Relaxed structures from a DFT study of the reaction Cl* + H* → HCl(g) (recombinative desorption) with one atom from each of two neighbouring top atoms that aren't dimerised (SiH-Cl and SiH-H) on otherwise H-covered Si(001)-2×1, strained by +1.5% in its plane

They can include metastable forms and reference structures, such as a clean host or a free molecule. Learned potentials proposed many of the starting structures, and made any amorphous part.

A slab (ClH49Si112), relaxed in r2SCAN+rVV10 with the first 64 atoms held:
162
Lattice="15.6054 0 0 0 15.6054 0 0 0 25" pbc="T T F"
H 1.951 0.807 6
H 5.852 0.807 6
H 9.753 0.807 6
H 13.655 0.807 6
H 1.951 3.094 6
H 5.852 3.094 6
H 9.753 3.094 6
H 13.655 3.094 6
H 1.951 4.708 6
H 5.852 4.708 6
H 9.753 4.708 6
H 13.655 4.708 6
H 1.951 6.996 6
H 5.852 6.996 6
H 9.753 6.996 6
H 13.655 6.996 6
H 1.951 8.61 6
H 5.852 8.61 6
H 9.753 8.61 6
H 13.655 8.61 6
H 1.951 10.897 6
H 5.852 10.897 6
H 9.753 10.897 6
H 13.655 10.897 6
H 1.951 12.511 6
H 5.852 12.511 6
H 9.753 12.511 6
H 13.655 12.511 6
H 1.951 14.798 6
H 5.852 14.798 6
H 9.753 14.798 6
H 13.655 14.798 6
Si 1.951 1.951 6.955
Si 5.852 1.951 6.955
Si 9.753 1.951 6.955
Si 13.655 1.951 6.955
Si 1.951 5.852 6.955
Si 5.852 5.852 6.955
Si 9.753 5.852 6.955
Si 13.655 5.852 6.955
Si 1.951 9.753 6.955
Si 5.852 9.753 6.955
Si 9.753 9.753 6.955
Si 13.655 9.753 6.955
Si 1.951 13.655 6.955
Si 5.852 13.655 6.955
Si 9.753 13.655 6.955
Si 13.655 13.655 6.955
Si 0 1.951 8.3
Si 3.901 1.951 8.3
Si 7.803 1.951 8.3
Si 11.704 1.951 8.3
Si 0 5.852 8.3
Si 3.901 5.852 8.3
Si 7.803 5.852 8.3
Si 11.704 5.852 8.3
Si 0 9.753 8.3
Si 3.901 9.753 8.3
Si 7.803 9.753 8.3
Si 11.704 9.753 8.3
Si 0 13.655 8.3
Si 3.901 13.655 8.3
Si 7.803 13.655 8.3
Si 11.704 13.655 8.3
Si 3.936 0 9.644
Si 7.77 0 9.643
Si 11.737 0 9.642
Si 15.572 0 9.643
Si 3.928 3.897 9.633
Si 15.578 3.897 9.632
Si 3.932 7.803 9.641
Si 7.768 7.803 9.644
Si 11.738 7.803 9.644
Si 15.574 7.803 9.639
Si 3.928 11.709 9.633
Si 15.578 11.709 9.632
Si 7.782 3.906 9.652
Si 11.725 3.906 9.652
Si 7.782 11.7 9.652
Si 11.725 11.7 9.652
Si 1.951 0 10.896
Si 9.754 0 10.898
Si 1.95 3.898 10.893
Si 9.752 3.937 10.946
Si 1.95 7.803 10.895
Si 9.753 7.803 10.9
Si 1.95 11.707 10.893
Si 9.753 11.669 10.946
Si 5.843 3.885 11.05
Si 13.664 11.72 11.05
Si 5.854 0 11.077
Si 13.655 0 11.075
Si 13.664 3.885 11.05
Si 5.849 7.803 11.072
Si 13.659 7.803 11.069
Si 5.843 11.72 11.05
Si 1.951 1.95 12.192
Si 9.754 1.955 12.199
Si 1.949 5.848 12.188
Si 1.949 9.757 12.188
Si 1.951 13.655 12.192
Si 9.754 13.651 12.199
Si 9.758 5.912 12.267
Si 9.758 9.694 12.267
Si 5.833 5.822 12.429
Si 13.673 5.823 12.427
Si 5.833 9.783 12.43
Si 13.673 9.783 12.426
Si 5.852 1.951 12.465
Si 13.656 1.95 12.462
Si 5.852 13.654 12.465
Si 13.656 13.655 12.462
Si 0.119 1.951 13.68
Si 3.781 1.951 13.681
Si 7.924 1.951 13.686
Si 11.586 1.95 13.685
Si 0.117 5.847 13.671
Si 3.779 5.847 13.672
Si 7.871 5.83 13.691
Si 11.646 5.844 13.687
Si 0.116 9.758 13.67
Si 3.779 9.757 13.672
Si 7.871 9.776 13.692
Si 11.646 9.762 13.686
Si 0.12 13.655 13.68
Si 3.781 13.654 13.681
Si 7.924 13.654 13.687
Si 11.586 13.655 13.685
Si 0.743 0 14.877
Si 3.158 0 14.877
Si 8.547 0 14.884
Si 10.962 0.001 14.883
Si 0.741 3.902 14.877
Si 3.156 3.902 14.876
Si 8.548 3.896 14.897
Si 10.971 3.903 14.885
Si 0.737 7.803 14.86
Si 3.15 7.802 14.861
Si 7.496 7.802 14.943
Si 0.742 11.703 14.875
Si 3.156 11.703 14.877
Si 8.548 11.71 14.897
Si 10.971 11.703 14.885
Si 11.839 7.803 14.991
H 6.022 7.803 15.175
H 13.224 7.803 15.551
H 10.896 7.804 16.136
H 0.229 0 16.279
H 3.672 0 16.28
H 8.033 0 16.286
H 11.477 0.001 16.285
H 0.224 3.904 16.278
H 3.672 3.906 16.278
H 8.041 3.889 16.3
H 11.476 3.893 16.29
H 0.235 7.802 16.266
H 3.647 7.803 16.269
H 0.225 11.7 16.276
H 3.672 11.7 16.278
H 8.042 11.717 16.301
H 11.477 11.713 16.29
Cl 8.283 7.801 16.862

A slab (H48Si112), relaxed in r2SCAN+rVV10 with the first 64 atoms held:
160
Lattice="15.6054 0 0 0 15.6054 0 0 0 25" pbc="T T F"
H 1.951 0.807 6
H 5.852 0.807 6
H 9.753 0.807 6
H 13.655 0.807 6
H 1.951 3.094 6
H 5.852 3.094 6
H 9.753 3.094 6
H 13.655 3.094 6
H 1.951 4.708 6
H 5.852 4.708 6
H 9.753 4.708 6
H 13.655 4.708 6
H 1.951 6.996 6
H 5.852 6.996 6
H 9.753 6.996 6
H 13.655 6.996 6
H 1.951 8.61 6
H 5.852 8.61 6
H 9.753 8.61 6
H 13.655 8.61 6
H 1.951 10.897 6
H 5.852 10.897 6
H 9.753 10.897 6
H 13.655 10.897 6
H 1.951 12.511 6
H 5.852 12.511 6
H 9.753 12.511 6
H 13.655 12.511 6
H 1.951 14.798 6
H 5.852 14.798 6
H 9.753 14.798 6
H 13.655 14.798 6
Si 1.951 1.951 6.955
Si 5.852 1.951 6.955
Si 9.753 1.951 6.955
Si 13.655 1.951 6.955
Si 1.951 5.852 6.955
Si 5.852 5.852 6.955
Si 9.753 5.852 6.955
Si 13.655 5.852 6.955
Si 1.951 9.753 6.955
Si 5.852 9.753 6.955
Si 9.753 9.753 6.955
Si 13.655 9.753 6.955
Si 1.951 13.655 6.955
Si 5.852 13.655 6.955
Si 9.753 13.655 6.955
Si 13.655 13.655 6.955
Si 0 1.951 8.3
Si 3.901 1.951 8.3
Si 7.803 1.951 8.3
Si 11.704 1.951 8.3
Si 0 5.852 8.3
Si 3.901 5.852 8.3
Si 7.803 5.852 8.3
Si 11.704 5.852 8.3
Si 0 9.753 8.3
Si 3.901 9.753 8.3
Si 7.803 9.753 8.3
Si 11.704 9.753 8.3
Si 0 13.655 8.3
Si 3.901 13.655 8.3
Si 7.803 13.655 8.3
Si 11.704 13.655 8.3
Si 3.934 0 9.642
Si 7.77 0 9.642
Si 11.737 0 9.642
Si 15.572 0 9.642
Si 3.934 3.901 9.642
Si 7.77 3.901 9.642
Si 11.737 3.901 9.642
Si 15.572 3.901 9.642
Si 3.934 7.803 9.642
Si 7.769 7.803 9.642
Si 11.737 7.803 9.642
Si 15.572 7.803 9.642
Si 3.934 11.704 9.642
Si 7.77 11.704 9.642
Si 11.737 11.704 9.642
Si 15.572 11.704 9.642
Si 1.951 0 10.896
Si 9.753 0 10.896
Si 1.951 3.901 10.896
Si 9.753 3.901 10.896
Si 1.951 7.803 10.896
Si 9.753 7.803 10.896
Si 1.95 11.704 10.896
Si 9.753 11.704 10.896
Si 5.852 0 11.074
Si 13.655 0 11.074
Si 5.852 3.901 11.074
Si 13.655 3.901 11.074
Si 5.852 7.803 11.074
Si 13.655 7.803 11.074
Si 5.852 11.704 11.074
Si 13.655 11.704 11.074
Si 1.951 1.951 12.193
Si 9.753 1.951 12.193
Si 1.95 5.852 12.193
Si 9.753 5.852 12.193
Si 1.95 9.753 12.193
Si 9.753 9.753 12.194
Si 1.951 13.655 12.193
Si 9.753 13.655 12.193
Si 5.852 1.951 12.464
Si 13.655 1.951 12.464
Si 5.852 5.852 12.464
Si 13.654 5.852 12.464
Si 5.852 9.753 12.464
Si 13.655 9.753 12.464
Si 5.852 13.655 12.464
Si 13.654 13.655 12.464
Si 0.119 1.951 13.681
Si 3.782 1.951 13.681
Si 7.922 1.951 13.682
Si 11.584 1.951 13.681
Si 0.119 5.852 13.681
Si 3.782 5.852 13.681
Si 7.922 5.852 13.681
Si 11.584 5.852 13.681
Si 0.119 9.753 13.681
Si 3.782 9.753 13.681
Si 7.922 9.753 13.682
Si 11.584 9.753 13.682
Si 0.119 13.655 13.681
Si 3.782 13.655 13.682
Si 7.922 13.655 13.681
Si 11.584 13.655 13.681
Si 0.743 0 14.879
Si 3.158 0 14.879
Si 8.546 0 14.878
Si 10.96 0 14.878
Si 0.743 3.901 14.879
Si 3.158 3.901 14.879
Si 8.546 3.902 14.879
Si 10.961 3.902 14.878
Si 0.743 7.803 14.878
Si 3.158 7.803 14.878
Si 8.546 7.802 14.879
Si 10.961 7.802 14.879
Si 0.743 11.704 14.878
Si 3.158 11.704 14.878
Si 8.546 11.704 14.879
Si 10.96 11.704 14.878
H 0.229 0 16.281
H 3.672 0.001 16.281
H 8.033 -0.001 16.281
H 11.474 0 16.281
H 0.229 3.901 16.281
H 3.672 3.901 16.281
H 8.033 3.902 16.281
H 11.475 3.902 16.28
H 0.229 7.803 16.281
H 3.671 7.803 16.281
H 8.033 7.801 16.281
H 11.474 7.802 16.281
H 0.229 11.703 16.28
H 3.671 11.704 16.281
H 8.032 11.705 16.281
H 11.475 11.704 16.28
